Relaxed structures: Fm-3m Pt(100) on I4/mmm BaO2(001)

9 cells of Pt(100) on 5 of BaO2(001), with [01-1] along [120]; the film is strained by +1.5% and +1.5% in the plane and −2.5% along its normal. The learned potential PET-MAD placed the film on the substrate, for up to three pairs of terminations. DFT then relaxed up to 6 Å on each side of the interface, with the rest of the substrate held and the rest of the film rigid, and the same atoms of each slab alone.

The interface (Ba30O60Pt54), relaxed in r2SCAN+rVV10:
144
Lattice="3.7904 7.5807 0 -7.5807 3.7904 0 0 0 44.8" pbc="T T F"
O -3.794 3.781 7.241
O -0.004 3.781 7.241
O -3.794 7.572 7.241
O -0.004 7.572 7.241
O 3.787 7.572 7.241
Ba -1.901 1.881 8
Ba -5.691 5.672 8
Ba -1.901 5.672 8
Ba 1.89 5.672 8
Ba -1.901 9.462 8
O -3.797 3.783 8.735
O -0.006 3.783 8.735
O -3.797 7.573 8.735
O -0.006 7.573 8.735
O 3.784 7.573 8.735
O -1.898 1.896 10.638
O -5.688 5.687 10.638
O -1.898 5.687 10.638
O 1.892 5.687 10.638
O -1.898 9.477 10.638
Ba -3.794 3.784 11.38
Ba -0.003 3.784 11.38
Ba -3.794 7.574 11.38
Ba -0.003 7.574 11.38
Ba 3.787 7.574 11.38
O -1.895 1.895 12.117
O -5.686 5.686 12.117
O -1.895 5.686 12.117
O 1.895 5.686 12.117
O -1.895 9.476 12.117
O 0 0 14.033
O -3.79 3.79 14.033
O 0 3.79 14.033
O -3.79 7.581 14.033
O 0 7.581 14.033
Ba -1.895 1.895 14.778
Ba -5.686 5.686 14.778
Ba -1.895 5.686 14.778
Ba 1.895 5.686 14.778
Ba -1.895 9.476 14.778
O 0 0 15.523
O -3.79 3.79 15.523
O 0 3.79 15.523
O -3.79 7.581 15.523
O 0 7.581 15.523
O -1.895 1.895 17.439
O -5.686 5.686 17.439
O -1.895 5.686 17.439
O 1.895 5.686 17.439
O -1.895 9.476 17.439
Ba 0 0 18.184
Ba -3.79 3.79 18.184
Ba 0 3.79 18.184
Ba -3.79 7.581 18.184
Ba 0 7.581 18.184
O -1.895 1.895 18.93
O -5.686 5.686 18.93
O -1.895 5.686 18.93
O 1.895 5.686 18.93
O -1.895 9.476 18.93
O 0 0 20.846
O -3.79 3.79 20.846
O 0 3.79 20.846
O -3.79 7.581 20.846
O 0 7.581 20.846
Ba 1.897 5.671 21.545
Ba -1.889 1.892 21.561
Ba -1.912 5.694 21.557
Ba -1.888 9.488 21.585
Ba -5.682 5.677 21.679
O -3.734 3.75 22.325
O -0.02 3.819 22.319
O -3.787 7.636 22.322
O 0.052 7.565 22.33
O 3.717 7.556 22.328
O -1.88 5.644 24.15
O -5.747 5.702 24.225
O -1.829 9.502 24.188
O -2.079 1.82 24.604
O 2.067 5.799 24.652
Ba 0.027 3.753 24.89
Ba -3.805 7.504 24.939
Ba -7.417 3.877 24.977
Ba -3.859 3.906 24.968
Ba -0.126 7.539 25.003
O -1.893 5.638 25.636
O -1.931 9.464 25.676
O -1.592 1.991 26
O 1.723 5.385 26.041
O -4.896 5.968 26.844
Pt -2.53 1.544 27.844
Pt -4.743 9.342 27.848
Pt 1.268 2.845 28.057
Pt -4.917 2.879 28.135
Pt -3.534 5.349 28.122
Pt 0.149 0.383 28.205
Pt -1.109 4.156 28.162
Pt 0.094 6.663 28.171
Pt -2.364 7.906 28.151
Pt -0.527 2.253 29.999
Pt -3.021 3.479 30.011
Pt -5.514 4.776 30.039
Pt 0.841 4.762 29.967
Pt -1.778 6.037 30.05
Pt -4.315 7.315 29.98
Pt 2.015 7.306 29.992
Pt -0.408 8.585 30
Pt -3.1 9.786 29.971
Pt 0.134 0.342 31.892
Pt -2.371 1.621 31.935
Pt -4.938 2.851 31.893
Pt 1.402 2.869 31.899
Pt -1.119 4.138 31.894
Pt -3.655 5.403 31.924
Pt 2.656 5.401 31.916
Pt 0.142 6.65 31.905
Pt -2.376 7.936 31.891
Pt -0.493 2.238 33.789
Pt -3.02 3.502 33.789
Pt -5.547 4.765 33.789
Pt 0.771 4.765 33.789
Pt -1.756 6.029 33.789
Pt -4.283 7.292 33.789
Pt 2.034 7.292 33.789
Pt -0.493 8.555 33.789
Pt -3.02 9.819 33.789
Pt 0.141 0.344 35.7
Pt -2.386 1.607 35.7
Pt -4.913 2.87 35.7
Pt 1.404 2.87 35.7
Pt -1.123 4.134 35.7
Pt -3.65 5.397 35.7
Pt 2.668 5.397 35.7
Pt 0.141 6.661 35.7
Pt -2.386 7.924 35.7
Pt -0.49 2.241 37.565
Pt -3.017 3.504 37.565
Pt -5.544 4.768 37.565
Pt 0.773 4.768 37.565
Pt -1.754 6.031 37.565
Pt -4.281 7.294 37.565
Pt 2.037 7.294 37.565
Pt -0.49 8.558 37.565
Pt -3.017 9.821 37.565

The strained slab of Fm-3m Pt(100) alone (Pt54), relaxed in r2SCAN+rVV10:
54
Lattice="3.7904 7.5807 0 -7.5807 3.7904 0 0 0 23.04" pbc="T T F"
Pt 0.141 0.333 6.805
Pt -2.386 1.597 6.805
Pt -4.913 2.86 6.805
Pt 1.405 2.86 6.805
Pt -1.123 4.124 6.805
Pt -3.649 5.388 6.805
Pt 2.668 5.388 6.805
Pt 0.141 6.651 6.805
Pt -2.386 7.915 6.805
Pt -0.491 2.229 8.681
Pt -3.018 3.492 8.681
Pt -5.545 4.756 8.681
Pt 0.773 4.756 8.681
Pt -1.754 6.019 8.681
Pt -4.281 7.283 8.681
Pt 2.036 7.283 8.682
Pt -0.491 8.546 8.682
Pt -3.018 9.81 8.682
Pt 0.14 0.333 10.582
Pt -2.387 1.597 10.582
Pt -4.914 2.86 10.582
Pt 1.403 2.86 10.581
Pt -1.123 4.123 10.581
Pt -3.65 5.387 10.581
Pt 2.667 5.387 10.582
Pt 0.14 6.65 10.582
Pt -2.387 7.913 10.582
Pt -0.492 2.228 12.474
Pt -3.019 3.491 12.474
Pt -5.546 4.755 12.474
Pt 0.771 4.755 12.474
Pt -1.756 6.018 12.474
Pt -4.282 7.282 12.474
Pt 2.035 7.282 12.474
Pt -0.492 8.545 12.474
Pt -3.019 9.809 12.474
Pt 0.141 0.333 14.385
Pt -2.385 1.597 14.385
Pt -4.912 2.86 14.385
Pt 1.405 2.86 14.385
Pt -1.122 4.124 14.385
Pt -3.649 5.387 14.385
Pt 2.668 5.387 14.385
Pt 0.142 6.651 14.385
Pt -2.385 7.914 14.385
Pt -0.489 2.23 16.25
Pt -3.016 3.494 16.25
Pt -5.543 4.757 16.25
Pt 0.774 4.757 16.25
Pt -1.753 6.021 16.25
Pt -4.28 7.284 16.25
Pt 2.037 7.284 16.25
Pt -0.489 8.548 16.25
Pt -3.016 9.811 16.25
